Relaxed crystal structures

RuC (F-43m), relaxed in PBEsol:
{"group": "F-43m", "cell": {"a": 4.508}, "sites": [["Ru", "4a", 0, 0, 0], ["C", "4c", 0.25, 0.25, 0.25]]}

ZrMoC2 (R3m), relaxed in r2SCAN:
{"group": "R3m", "cell": {"a": 3.138, "c": 16.422}, "sites": [["Mo", "3a", 0, 0, 0], ["Zr", "3a", 0, 0, 0.8234], ["C", "3a", 0, 0, 0.252], ["C", "3a", 0, 0, 0.4072]]}
